Relaxed point defects in ZnRuO4 (P2/c)

Each is one defect in a periodic cell, named by the atoms that it adds and removes. Nearby atoms may have rearranged, and its site needn't be the most stable one. Unless it was free, the lattice is the bulk crystal's, which may come from another functional.

One interstitial O atom (O65Ru16Zn16), relaxed in r2SCAN with the lattice free:
97
Lattice="9.1657 5.5159 0.0143 -4.9838 0.0529 10.0651 28.3529 -0.1926 -20.1348" pbc="T T T"
Zn 28.268 0.717 -18.862
Zn 32.773 4.406 -16.38
O 27.091 0.558 -15.639
O 31.428 3.22 -15.473
O 24.858 1.968 -14.729
O 29.192 4.623 -14.567
Ru 25.707 3.501 -13.866
Zn 23.481 0.787 -13.85
Ru 30.375 3.482 -13.841
O 26.91 4.671 -13.184
O 31.55 4.624 -13.098
O 22.136 2 -12.959
O 26.774 1.994 -12.928
O 24.67 3.236 -12.281
O 29.34 3.199 -12.237
O 19.932 0.581 -12.066
O 24.518 0.593 -12.078
Zn 27.871 4.409 -11.517
Ru 21.102 1.748 -11.336
Ru 25.725 1.702 -11.338
O 17.717 0.611 -10.598
O 22.304 0.624 -10.614
O 26.53 3.253 -10.501
O 22.04 3.28 -10.432
O 24.656 1.979 -9.69
O 20.035 2.092 -9.742
O 28.706 4.052 -9.706
O 24.382 4.678 -9.55
O 29.398 5.157 -9.252
Zn 14.135 0.824 -8.825
Zn 18.654 0.962 -8.79
Ru 25.538 3.524 -8.812
Ru 20.981 3.57 -8.811
O 22.164 4.706 -8.065
O 26.761 4.652 -8.111
O 21.95 2.013 -7.932
O 17.345 2.061 -7.9
O 19.924 3.294 -7.213
O 24.527 3.272 -7.2
O 15.142 0.615 -7.039
O 19.686 0.664 -6.981
Ru 16.293 1.774 -6.287
Ru 20.937 1.752 -6.306
Zn 18.587 4.481 -6.308
Zn 23.188 4.475 -6.287
O 17.482 0.639 -5.556
O 12.91 0.656 -5.554
O 17.272 3.297 -5.365
O 21.818 3.286 -5.417
O 10.662 2.073 -4.667
O 15.243 2.066 -4.691
O 15.021 4.732 -4.503
O 19.571 4.714 -4.528
Zn 9.321 0.887 -3.772
Zn 13.916 0.887 -3.783
Ru 11.609 3.618 -3.756
Ru 16.207 3.593 -3.775
O 17.365 4.747 -3.035
O 12.774 4.773 -3.025
O 7.996 2.095 -2.882
O 12.583 2.088 -2.868
O 15.143 3.321 -2.169
O 10.562 3.346 -2.141
O 5.777 0.659 -2.009
O 10.387 0.656 -2.009
Ru 6.948 1.793 -1.27
Ru 11.539 1.81 -1.256
Zn 13.815 4.518 -1.257
Zn 18.406 4.503 -1.274
O 8.174 0.691 -0.567
O 3.518 0.698 -0.536
O 12.476 3.336 -0.342
O 7.873 3.36 -0.34
O 5.971 1.937 0.387
O 10.475 2.099 0.352
O 10.241 4.77 0.512
O 14.818 4.754 0.529
Zn 4.519 0.91 1.27
Ru 6.907 3.562 1.312
Ru 11.41 3.634 1.262
O 12.581 4.787 2.002
O 8.137 4.709 2.061
O 3.218 2.144 2.16
O 7.838 2.114 2.165
O 5.816 3.388 2.911
O 10.401 3.369 2.9
O 0.983 0.749 3.041
O 5.578 0.705 3.049
Ru 6.732 1.846 3.808
Ru 2.172 1.872 3.764
Zn 9.038 4.551 3.813
O 3.337 0.73 4.496
O 7.691 3.362 4.721
O 1.103 2.152 5.388
O 5.434 4.79 5.567
Zn -0.257 0.975 6.288
Zn 4.239 4.614 8.805
